Relaxed structures from a DFT study of Cu on Ga's site at the As core of the 90° Shockley partial in GaAs (F-43m)

They can include metastable forms and reference structures, such as a clean host or a free molecule. Learned potentials proposed many of the starting structures, and made any amorphous part.

The defect in the dipole's cell (As288CuGa287), relaxed in r2SCAN:
576
Lattice="19.6274 -19.6999 0.0151 21.968 19.6999 -0.0305 0 0 16.0337" pbc="T T T"
Ga 22.714 -15.99 0.01
As 22.618 -13.534 0.007
Ga 17.984 -12.717 0.01
As 10.979 -10.256 0.02
As 17.963 -10.254 0.007
Ga 20.282 -9.434 0.005
As 20.324 -6.975 0.005
As 27.212 -6.977 0
Ga 29.518 -6.171 0.017
Ga 8.6 -6.121 0.015
Ga 15.701 -6.143 0.001
Ga 22.643 -6.149 0.002
As 36.232 -3.804 -0.009
As 8.508 -3.658 0.016
As 15.828 -3.684 -0.003
As 22.769 -3.69 0
As 29.596 -3.717 0.008
Ga 3.811 -2.868 0.012
Ga 18.19 -2.87 0.002
As 18.528 -0.425 0.001
Ga 1.105 0.419 0.013
As 35.416 2.797 -0.013
As 21.144 2.87 -0.005
As 14.357 3 -0.006
Ga 30.6 3.62 0.039
Ga 23.48 3.705 -0.009
Ga 37.716 3.692 -0.017
Ga 16.645 3.754 -0.002
As 30.594 6.113 0.032
As 16.712 6.187 0.006
As 23.586 6.162 -0.004
Ga 32.931 6.948 -0.007
Ga 19.009 6.991 -0.003
Ga 25.919 6.972 -0.001
As 12.133 9.417 -0.011
As 19.026 9.436 0.003
As 25.95 9.437 -0.003
Ga 14.43 10.214 0.025
Ga 21.324 10.263 -0.006
Ga 28.276 10.26 0.008
As 21.284 12.718 -0.01
As 28.249 12.728 -0.007
Ga 16.691 13.464 -0.006
Ga 23.586 13.542 -0.013
As 23.476 15.999 -0.023
Ga 18.848 16.797 -0.02
As 3.456 -0.414 0.067
Ga 7.898 0.417 0.062
As 14.403 12.651 0.066
Ga 31.904 -2.919 0.215
Ga 13.893 0.618 0.253
As 32.49 -0.533 0.662
Ga 11.632 0.616 1.314
As 34.743 -0.63 1.756
Ga 12.177 -6.058 1.946
As 12.238 -3.57 1.859
As 28.81 -0.468 1.942
Ga 24.335 0.424 1.927
As 10.965 2.935 1.9
Ga 8.7 7.019 1.949
As 16.968 -16.823 2.004
Ga 19.27 -15.988 2.011
As 19.161 -13.535 2.01
As 26.041 -13.5 1.99
Ga 14.457 -12.755 2.012
Ga 21.465 -12.712 2.008
As 14.462 -10.267 2.008
As 21.436 -10.258 2.006
As 28.307 -10.252 1.991
Ga 30.616 -9.495 2.002
Ga 9.817 -9.397 2.027
Ga 16.795 -9.438 2.013
Ga 23.738 -9.428 2.007
As 30.609 -7.071 2.006
As 16.839 -6.967 2.018
As 23.771 -6.978 2.005
As 9.829 -6.9 2.015
Ga 19.177 -6.154 2.011
Ga 26.078 -6.166 1.999
As 5.025 -3.67 2.024
As 19.307 -3.693 2.016
As 26.176 -3.713 1.995
Ga 35.112 -3.038 2.015
Ga 21.647 -2.859 2.001
Ga 28.484 -2.919 2.001
Ga 14.678 -2.817 1.981
As 21.973 -0.411 1.983
Ga 17.491 0.422 2.027
Ga 39.264 0.423 1.962
As 4.232 2.877 1.999
As 17.716 2.874 2.003
As 24.638 2.872 1.986
Ga 34.13 3.546 1.993
Ga 20.025 3.7 2.001
Ga 27.016 3.664 1.99
Ga 6.485 3.763 1.961
Ga 13.212 3.822 1.972
As 27.089 6.137 1.999
As 34.094 6.06 1.989
As 13.268 6.24 2.004
As 20.131 6.154 2.002
Ga 29.438 6.945 2.038
Ga 15.576 6.987 2.01
Ga 22.442 6.985 2.001
As 15.581 9.422 2.025
As 22.475 9.444 2
As 29.461 9.435 2.015
Ga 17.875 10.238 2.009
Ga 24.791 10.268 2
As 17.835 12.682 2.008
As 24.763 12.731 1.994
Ga 20.119 13.523 1.997
Ga 27.08 13.566 1.999
As 20.009 15.975 1.984
Ga 22.286 16.815 1.98
As 21.964 19.272 1.978
Ga 32.894 -6.282 2.111
Ga 7.345 -2.801 2.06
As 15.19 -0.4 2.063
Ga 4.637 0.431 2.059
As 31.693 2.761 2.117
As 32.853 -3.856 2.23
As 7.026 -0.345 2.199
Ga 31.092 0.347 2.43
As 11.751 -0.362 3.651
Ga 11.175 -2.76 3.916
As 38.084 -0.432 3.918
Ga 27.661 0.402 3.893
Ga 35.692 0.401 3.863
Ga 9.855 3.81 3.931
As 9.843 6.238 3.947
As 20.43 -16.823 4.015
Ga 22.718 -15.988 4.017
As 15.669 -13.548 4.012
As 22.611 -13.54 4.013
Ga 17.988 -12.721 4.013
Ga 24.902 -12.715 4.008
As 10.98 -10.268 4.025
As 17.967 -10.261 4.012
As 24.863 -10.271 4.009
Ga 27.159 -9.471 3.999
Ga 13.301 -9.395 4.004
Ga 20.285 -9.44 4.011
As 20.328 -6.982 4.01
As 27.161 -7.04 4.005
As 13.324 -6.902 3.984
Ga 29.471 -6.323 4.01
Ga 22.642 -6.152 4.007
Ga 15.68 -6.114 4.019
Ga 8.673 -6.013 4.026
As 29.463 -3.911 3.998
As 36.243 -3.777 4.035
As 22.764 -3.697 4.002
As 15.778 -3.645 4.03
As 8.695 -3.5 4.029
Ga 3.787 -2.88 4.017
Ga 18.161 -2.851 4.017
Ga 25.083 -2.873 3.995
As 3.447 -0.423 4.015
As 25.353 -0.421 3.97
Ga 1.122 0.424 3.992
Ga 20.871 0.421 4.016
As 28.153 2.828 4.021
As 35.407 2.847 3.987
As 14.288 2.88 3.962
As 21.155 2.871 4.002
As 7.57 2.997 3.988
Ga 16.586 3.691 4.003
Ga 23.491 3.701 3.993
Ga 37.739 3.69 3.973
As 16.683 6.143 4.013
As 23.598 6.163 4
Ga 32.939 6.933 4.002
Ga 12.136 7.024 4.005
Ga 18.986 6.961 4.006
Ga 25.931 6.984 3.999
As 12.128 9.449 4.01
As 19.015 9.411 4.008
As 25.971 9.456 4
Ga 14.44 10.201 4.037
Ga 21.313 10.249 4.004
Ga 28.302 10.299 4.009
As 21.276 12.705 4
As 28.306 12.785 3.998
Ga 16.692 13.478 4.021
Ga 23.576 13.531 3.995
As 23.459 15.987 3.986
Ga 18.853 16.817 3.981
As 18.514 -0.407 4.069
Ga 14.053 0.413 4.054
Ga 30.582 3.601 4.116
As 30.595 6.094 4.068
As 14.422 12.628 4.075
Ga 31.676 -3.036 4.24
Ga 8.055 0.611 4.269
As 31.151 -0.638 4.774
Ga 10.314 0.608 5.345
As 28.848 -0.62 5.768
As 34.784 -0.484 5.923
Ga 39.249 0.418 5.926
As 10.942 2.929 5.913
As 16.952 -16.827 6.015
Ga 19.26 -15.997 6.019
As 19.153 -13.541 6.021
As 26.039 -13.5 6.025
Ga 14.5 -12.711 6.018
Ga 21.459 -12.721 6.02
As 21.428 -10.266 6.018
As 28.308 -10.255 6.004
As 14.481 -10.239 6.006
Ga 30.61 -9.476 6.031
Ga 9.818 -9.403 6.029
Ga 16.811 -9.427 6.015
Ga 23.729 -9.44 6.011
As 16.853 -6.965 6.01
As 23.756 -6.992 6.014
As 30.605 -7.049 6.039
As 9.829 -6.907 6.027
Ga 19.187 -6.153 6.013
Ga 26.062 -6.199 6.012
Ga 12.174 -6.06 6.007
As 26.13 -3.755 6.012
As 5.002 -3.697 6.014
As 19.316 -3.696 6.009
As 12.227 -3.567 6.003
Ga 28.431 -3.024 5.988
Ga 21.655 -2.864 6.009
Ga 35.08 -2.947 6.017
Ga 7.312 -2.823 6.014
As 21.982 -0.417 6.014
Ga 4.475 0.43 6.042
Ga 24.308 0.437 5.994
As 4.227 2.885 6.009
As 17.697 2.867 6.011
As 24.622 2.882 6.006
Ga 13.234 3.725 5.974
Ga 20.018 3.688 6.004
Ga 26.985 3.693 5.999
Ga 34.233 3.676 6.034
Ga 6.493 3.763 6.019
As 20.126 6.145 6.008
As 34.15 6.144 6.009
As 13.256 6.17 5.994
As 27.079 6.157 6.011
Ga 8.704 7.01 5.968
Ga 15.557 6.964 6.018
Ga 22.439 6.974 6.003
Ga 29.425 6.966 6.045
As 15.576 9.404 6.038
As 22.472 9.433 6.006
As 29.457 9.447 6.02
Ga 17.873 10.219 6.012
Ga 24.788 10.255 6.003
As 17.844 12.662 6.011
As 24.755 12.716 5.998
Ga 20.12 13.527 6.002
Ga 27.07 13.545 5.996
As 20.01 15.984 5.989
Ga 22.29 16.823 5.989
As 21.979 19.283 5.964
Ga 32.903 -6.286 6.092
Ga 14.64 -2.788 6.056
As 6.766 -0.406 6.098
Ga 17.328 0.424 6.068
As 31.906 2.816 6.148
As 32.867 -3.857 6.173
As 14.931 -0.337 6.194
Ga 32.552 0.429 6.463
As 10.187 -0.392 7.66
Ga 10.824 -2.787 7.916
As 25.503 -0.419 7.938
Ga 27.903 0.415 7.904
Ga 35.925 0.38 7.887
Ga 9.869 3.779 7.931
As 20.425 -16.824 8.026
Ga 22.714 -15.991 8.027
As 15.672 -13.537 8.028
As 22.617 -13.535 8.024
Ga 17.99 -12.713 8.028
Ga 24.899 -12.674 8.018
As 10.98 -10.259 8.038
As 17.965 -10.251 8.025
As 24.876 -10.232 8.017
Ga 13.311 -9.423 8.015
Ga 20.284 -9.434 8.023
Ga 27.181 -9.431 8.008
As 20.324 -6.974 8.023
As 27.204 -6.986 8.018
As 13.353 -6.945 7.991
Ga 22.642 -6.15 8.02
Ga 29.51 -6.191 8.037
Ga 8.599 -6.123 8.032
Ga 15.702 -6.144 8.018
As 36.231 -3.799 8.004
As 8.508 -3.661 8.034
As 15.828 -3.685 8.014
As 22.766 -3.691 8.018
As 29.567 -3.737 8.033
Ga 3.813 -2.868 8.029
Ga 18.19 -2.87 8.018
Ga 25.089 -2.86 8.012
As 18.527 -0.425 8.016
As 38.229 -0.441 7.964
Ga 1.107 0.421 8.029
Ga 20.854 0.422 8
As 35.437 2.818 8.024
As 7.623 2.889 8.001
As 21.143 2.87 8.011
As 28.187 2.856 7.982
As 14.356 3 8.011
Ga 23.478 3.705 8.009
Ga 37.744 3.702 8.006
Ga 16.644 3.754 8.015
As 30.6 6.101 8.045
As 9.838 6.211 7.967
As 16.711 6.187 8.023
As 23.585 6.161 8.012
Ga 32.938 6.946 8.019
Ga 12.137 6.987 7.996
Ga 19.009 6.989 8.014
Ga 25.917 6.973 8.017
As 12.133 9.416 8.007
As 19.027 9.433 8.019
As 25.95 9.437 8.013
Ga 14.432 10.208 8.043
Ga 21.325 10.262 8.01
Ga 28.275 10.259 8.024
As 21.285 12.717 8.006
As 28.249 12.727 8.008
Ga 16.691 13.462 8.007
Ga 23.587 13.541 8.003
As 23.478 15.999 7.994
Ga 18.85 16.795 7.996
As 3.458 -0.414 8.084
Ga 7.897 0.417 8.083
Ga 30.596 3.61 8.108
As 14.406 12.644 8.086
Ga 31.883 -3.01 8.238
Ga 13.894 0.618 8.272
As 32.431 -0.621 8.749
Ga 11.634 0.615 9.331
As 34.725 -0.624 9.767
As 12.238 -3.571 9.875
As 10.966 2.934 9.918
As 16.97 -16.822 10.033
Ga 19.272 -15.987 10.033
As 19.161 -13.534 10.03
As 26.041 -13.499 10.007
Ga 14.458 -12.756 10.035
Ga 21.465 -12.712 10.026
As 14.462 -10.268 10.027
As 21.436 -10.258 10.024
As 28.307 -10.252 10.009
Ga 30.616 -9.497 10.021
Ga 9.817 -9.398 10.046
Ga 16.795 -9.438 10.031
Ga 23.738 -9.429 10.025
As 30.608 -7.072 10.028
As 16.839 -6.967 10.035
As 23.771 -6.978 10.023
As 9.829 -6.901 10.032
Ga 19.176 -6.154 10.029
Ga 26.077 -6.167 10.019
Ga 12.177 -6.059 9.962
As 5.025 -3.671 10.041
As 19.306 -3.693 10.034
As 26.173 -3.713 10.016
Ga 35.104 -3.043 10.025
Ga 21.646 -2.859 10.02
Ga 28.481 -2.922 10.039
Ga 14.679 -2.817 9.998
As 28.799 -0.471 9.965
As 21.969 -0.411 9.999
Ga 17.494 0.42 10.043
Ga 24.329 0.425 9.95
Ga 39.269 0.426 9.989
As 4.232 2.876 10.017
As 17.716 2.874 10.02
As 24.638 2.873 10.002
Ga 34.134 3.547 10.036
Ga 20.025 3.699 10.018
Ga 27.016 3.666 10.018
Ga 6.484 3.763 9.979
Ga 13.212 3.823 9.99
As 27.089 6.139 10.014
As 34.095 6.059 10.016
As 13.268 6.24 10.021
As 20.131 6.153 10.019
Ga 8.7 7.017 9.967
Ga 15.576 6.987 10.028
Ga 22.441 6.985 10.018
As 15.581 9.421 10.044
As 22.475 9.443 10.017
As 29.461 9.434 10.027
Ga 17.875 10.237 10.023
Ga 24.79 10.268 10.016
As 17.837 12.68 10.021
As 24.763 12.731 10.011
Ga 20.12 13.522 10.011
Ga 27.08 13.565 10.016
As 20.01 15.974 9.999
Ga 22.288 16.814 9.996
As 21.967 19.271 9.997
Ga 32.896 -6.293 10.133
Ga 7.345 -2.801 10.078
As 15.195 -0.401 10.079
Ga 4.638 0.43 10.077
Ga 29.438 6.944 10.055
As 7.025 -0.345 10.218
As 31.694 2.764 10.162
As 32.851 -3.868 10.267
Ga 31.051 0.367 10.523
As 11.756 -0.362 11.667
Ga 11.177 -2.759 11.931
As 38.077 -0.439 11.932
Ga 27.661 0.405 11.928
Ga 35.665 0.372 11.949
Ga 9.855 3.808 11.948
As 20.432 -16.823 12.035
Ga 22.72 -15.987 12.036
As 15.662 -13.556 12.034
As 22.613 -13.538 12.031
Ga 17.982 -12.726 12.032
Ga 24.904 -12.712 12.026
As 10.98 -10.267 12.043
As 17.965 -10.264 12.031
As 24.866 -10.267 12.026
Ga 27.163 -9.464 12.017
Ga 13.3 -9.396 12.023
Ga 20.283 -9.442 12.029
As 20.327 -6.983 12.028
As 27.169 -7.03 12.023
As 13.324 -6.902 12.001
Ga 29.479 -6.304 12.032
Ga 22.642 -6.151 12.025
Ga 15.679 -6.115 12.037
Ga 8.673 -6.012 12.042
As 29.489 -3.891 12.024
As 36.244 -3.782 12.044
As 22.764 -3.697 12.021
As 15.777 -3.645 12.046
As 8.696 -3.499 12.046
Ga 3.787 -2.881 12.034
Ga 18.161 -2.852 12.034
Ga 25.083 -2.871 12.018
As 3.447 -0.424 12.033
As 25.352 -0.419 11.988
Ga 1.123 0.424 12.011
Ga 20.872 0.421 12.036
As 28.158 2.833 12.036
As 35.389 2.826 12.027
As 14.289 2.88 11.978
As 21.155 2.871 12.019
As 7.569 2.997 12.006
Ga 16.587 3.691 12.02
Ga 23.492 3.7 12.011
Ga 37.72 3.68 12
As 16.684 6.143 12.03
As 9.844 6.238 11.965
As 23.599 6.163 12.016
Ga 32.933 6.933 12.03
Ga 12.136 7.024 12.023
Ga 18.987 6.962 12.023
Ga 25.932 6.984 12.018
As 12.129 9.449 12.028
As 19.015 9.413 12.024
As 25.971 9.456 12.016
Ga 21.313 10.249 12.021
Ga 28.302 10.298 12.024
As 21.275 12.705 12.016
As 28.306 12.785 12.014
Ga 16.693 13.478 12.031
Ga 23.576 13.53 12.012
As 23.458 15.986 12.003
Ga 18.853 16.815 11.996
As 18.516 -0.407 12.086
Ga 14.057 0.411 12.069
As 30.588 6.103 12.079
Ga 14.44 10.203 12.057
As 14.422 12.629 12.1
Ga 30.595 3.612 12.19
Ga 31.689 -2.956 12.263
Ga 8.057 0.611 12.288
As 31.269 -0.553 12.842
Ga 10.312 0.608 13.353
As 28.891 -0.602 13.771
As 34.69 -0.525 13.95
Ga 39.242 0.41 13.944
As 10.943 2.927 13.93
As 16.946 -16.833 14.034
Ga 19.254 -15.999 14.036
As 19.152 -13.543 14.038
As 26.04 -13.497 14.043
Ga 14.48 -12.724 14.036
Ga 21.458 -12.721 14.037
As 21.428 -10.265 14.035
As 28.31 -10.25 14.021
As 14.475 -10.247 14.024
Ga 30.612 -9.47 14.048
Ga 9.817 -9.401 14.046
Ga 16.805 -9.432 14.032
Ga 23.73 -9.437 14.028
As 16.85 -6.968 14.027
As 23.76 -6.989 14.03
As 9.828 -6.905 14.044
Ga 19.185 -6.154 14.03
Ga 26.066 -6.19 14.029
Ga 12.173 -6.06 14.024
As 5.002 -3.697 14.031
As 19.315 -3.697 14.026
As 26.143 -3.747 14.028
As 12.228 -3.567 14.019
Ga 28.444 -2.994 14.005
Ga 21.654 -2.864 14.027
Ga 35.105 -2.929 14.031
Ga 7.312 -2.821 14.03
As 21.985 -0.418 14.033
Ga 24.312 0.434 14.016
As 4.228 2.885 14.027
As 17.698 2.867 14.028
As 24.621 2.88 14.023
Ga 13.234 3.724 13.99
Ga 20.019 3.688 14.021
Ga 26.985 3.69 14.015
Ga 6.493 3.765 14.035
As 20.127 6.147 14.026
As 34.132 6.116 14.028
As 13.257 6.17 14.011
As 27.08 6.156 14.028
Ga 8.705 7.013 13.984
Ga 15.558 6.965 14.036
Ga 22.441 6.975 14.02
As 22.473 9.434 14.023
As 29.455 9.452 14.036
Ga 17.873 10.222 14.029
Ga 24.789 10.255 14.021
As 17.841 12.664 14.027
As 24.754 12.716 14.015
Ga 20.118 13.527 14.018
Ga 27.07 13.544 14.012
As 20.008 15.982 14.006
Ga 22.287 16.823 14.006
As 21.977 19.282 13.98
As 30.61 -7.042 14.056
Ga 32.901 -6.256 14.111
Ga 14.64 -2.789 14.072
As 6.764 -0.405 14.112
Ga 4.475 0.429 14.062
Ga 17.33 0.423 14.086
Ga 34.137 3.622 14.054
Ga 29.426 6.971 14.062
As 15.576 9.404 14.056
As 32.875 -3.83 14.189
As 14.932 -0.337 14.211
As 31.832 2.716 14.16
Cu 32.59 0.462 14.501
As 10.19 -0.391 15.672
Ga 10.826 -2.785 15.932
Ga 27.93 0.412 15.891
Ga 35.894 0.35 15.865
Ga 9.87 3.779 15.946
As 20.425 -16.824 16.041
As 15.666 -13.544 16.041
Ga 24.9 -12.671 16.034
As 24.879 -10.229 16.034
Ga 13.309 -9.422 16.031
Ga 27.185 -9.423 16.025
As 13.353 -6.944 16.008
Ga 25.092 -2.855 16.024
As 25.518 -0.417 15.957
As 38.219 -0.445 15.976
Ga 20.855 0.423 16.018
As 7.623 2.89 16.017
As 28.186 2.858 15.998
As 9.837 6.211 15.983
Ga 12.138 6.987 16.012
